Relaxed structures from a DFT study of CF2 adsorbed on a free monolayer of WS2

They can include metastable forms and reference structures, such as a clean host or a free molecule. Learned potentials proposed many of the starting structures, and made any amorphous part.

A slab (CF2S32W16), relaxed in r2SCAN+rVV10 with the first atom held:
51
Lattice="12.6823 0 0 -6.3411 10.9832 0 0 0 20" pbc="T T F"
S 1.585 0.915 5
S 4.756 0.915 5
S 7.927 0.914 5
S 11.098 0.915 5
S 0 3.659 5.001
S 3.172 3.66 5
S 6.342 3.661 5
S 9.511 3.66 4.999
S -1.585 6.407 5
S 1.586 6.407 5
S 4.757 6.407 5
S 7.927 6.407 5
S -3.17 9.152 5
S 0 9.152 5
S 3.171 9.152 5
S 6.342 9.152 5.001
W 0 1.827 6.565
W 3.17 1.83 6.562
W 6.342 1.83 6.562
W 9.513 1.829 6.562
W -1.587 4.577 6.561
W 1.588 4.577 6.561
W 4.757 4.576 6.563
W 7.927 4.576 6.563
W -3.17 7.322 6.563
W 0 7.321 6.562
W 3.171 7.322 6.563
W 6.342 7.322 6.563
W -4.755 10.068 6.562
W -1.585 10.067 6.563
W 1.586 10.067 6.562
W 4.756 10.068 6.562
S 1.587 0.914 8.127
S 4.756 0.915 8.125
S 7.927 0.915 8.124
S 11.096 0.914 8.126
S 0 3.661 8.117
S 3.172 3.66 8.125
S 6.342 3.66 8.125
S 9.511 3.66 8.125
S -1.585 6.407 8.125
S 1.586 6.407 8.125
S 4.757 6.407 8.125
S 7.927 6.406 8.125
S -3.171 9.153 8.125
S 0 9.152 8.125
S 3.171 9.153 8.125
S 6.342 9.153 8.125
C -0.02 2.521 10.931
F -1.061 3.189 11.356
F 1.008 3.195 11.376

A slab (CF2S32W16), relaxed in r2SCAN+rVV10 with the first atom held:
51
Lattice="12.6823 0 0 -6.3411 10.9832 0 0 0 20" pbc="T T F"
S 1.585 0.915 5
S 4.756 0.915 5
S 7.926 0.915 5.001
S 11.096 0.915 5.001
S 0 3.66 5
S 3.17 3.661 5
S 6.341 3.661 5.001
S 9.511 3.66 5
S -1.585 6.407 5.001
S 1.585 6.407 5
S 4.755 6.407 5
S 7.925 6.407 5
S -3.171 9.153 5
S 0 9.152 5.001
S 3.17 9.152 5.001
S 6.34 9.152 5
W 0 1.83 6.563
W 3.17 1.83 6.562
W 6.341 1.83 6.563
W 9.511 1.83 6.563
W -1.585 4.573 6.561
W 1.585 4.577 6.562
W 4.756 4.576 6.563
W 7.926 4.576 6.563
W -3.173 7.324 6.561
W 0.002 7.323 6.565
W 3.17 7.321 6.562
W 6.34 7.322 6.563
W -4.756 10.068 6.562
W -1.585 10.067 6.562
W 1.585 10.067 6.563
W 4.755 10.068 6.563
S 1.585 0.915 8.125
S 4.755 0.915 8.125
S 7.926 0.915 8.126
S 11.097 0.915 8.125
S 0.001 3.661 8.125
S 3.17 3.661 8.125
S 6.341 3.661 8.125
S 9.511 3.66 8.125
S -1.586 6.406 8.117
S 1.586 6.406 8.127
S 4.755 6.407 8.125
S 7.926 6.407 8.125
S -3.171 9.154 8.125
S 0 9.153 8.127
S 3.17 9.152 8.126
S 6.341 9.153 8.125
C -0.667 7.052 10.949
F -1.645 7.878 11.216
F -1.027 5.925 11.505

A slab (CF2S32W16), relaxed in r2SCAN+rVV10 with the first atom held:
51
Lattice="12.6823 0 0 -6.3411 10.9832 0 0 0 20" pbc="T T F"
S 1.585 0.915 5
S 4.758 0.915 4.997
S 7.928 0.915 4.998
S 11.098 0.915 4.999
S 0 3.661 5
S 3.172 3.663 4.997
S 6.343 3.662 4.998
S 9.514 3.662 4.999
S -1.584 6.407 5
S 1.586 6.408 4.999
S 4.756 6.408 4.998
S 7.929 6.407 4.998
S -3.17 9.153 5
S 0.001 9.153 5
S 3.172 9.153 5
S 6.342 9.153 4.998
W -0.001 1.831 6.563
W 3.174 1.833 6.558
W 6.343 1.831 6.56
W 9.513 1.831 6.56
W -1.584 4.577 6.562
W 1.587 4.577 6.561
W 4.757 4.577 6.56
W 7.928 4.577 6.561
W -3.17 7.323 6.562
W 0.001 7.322 6.562
W 3.172 7.323 6.561
W 6.342 7.323 6.559
W -4.756 10.066 6.562
W -1.585 10.068 6.562
W 1.587 10.068 6.562
W 4.758 10.068 6.563
S 1.589 0.916 8.116
S 4.757 0.917 8.123
S 7.928 0.916 8.123
S 11.095 0.915 8.124
S 0.001 3.663 8.125
S 3.173 3.662 8.123
S 6.342 3.662 8.122
S 9.512 3.661 8.124
S -1.584 6.407 8.124
S 1.587 6.407 8.124
S 4.758 6.407 8.123
S 7.926 6.407 8.123
S 6.341 9.15 8.124
S -3.17 9.153 8.126
S 0.001 9.153 8.124
S 3.172 9.153 8.124
C 0.55 0.479 10.969
F 0.179 1.722 11.135
F 1.725 0.408 11.536

A slab (CF2S32W16), relaxed in r2SCAN+rVV10 with the first atom held:
51
Lattice="12.6823 0 0 -6.3411 10.9832 0 0 0 20" pbc="T T F"
S 1.585 0.915 5
S 4.755 0.915 4.999
S 7.925 0.915 4.998
S 11.098 0.915 5
S 0.001 3.661 5
S 3.17 3.662 4.999
S 6.34 3.662 4.999
S 9.512 3.663 4.998
S -1.585 6.408 5
S 1.585 6.407 5.001
S 4.755 6.407 4.999
S 7.927 6.408 4.998
S -3.171 9.153 5.001
S 0 9.153 5.001
S 3.171 9.153 5.001
S 6.342 9.153 4.998
W 0.002 1.831 6.563
W 3.171 1.831 6.561
W 6.341 1.831 6.561
W 9.509 1.833 6.558
W -1.585 4.576 6.562
W 1.585 4.577 6.563
W 4.756 4.577 6.561
W 7.926 4.577 6.561
W -3.171 7.323 6.562
W 0 7.322 6.563
W 3.171 7.323 6.563
W 6.341 7.323 6.56
W -4.757 10.068 6.564
W -1.585 10.068 6.562
W 1.586 10.068 6.562
W 4.757 10.065 6.563
S 1.588 0.916 8.125
S 4.756 0.916 8.124
S 7.926 0.917 8.123
S 11.095 0.916 8.116
S 0 3.662 8.126
S 3.171 3.661 8.124
S 6.341 3.662 8.123
S 9.511 3.662 8.123
S -1.586 6.407 8.125
S 1.586 6.407 8.125
S 4.757 6.407 8.124
S 7.926 6.407 8.123
S 6.342 9.149 8.125
S -3.171 9.153 8.125
S 0 9.153 8.125
S 3.171 9.153 8.126
C 12.103 0.461 10.968
F -0.27 1.715 11.172
F 10.921 0.321 11.508
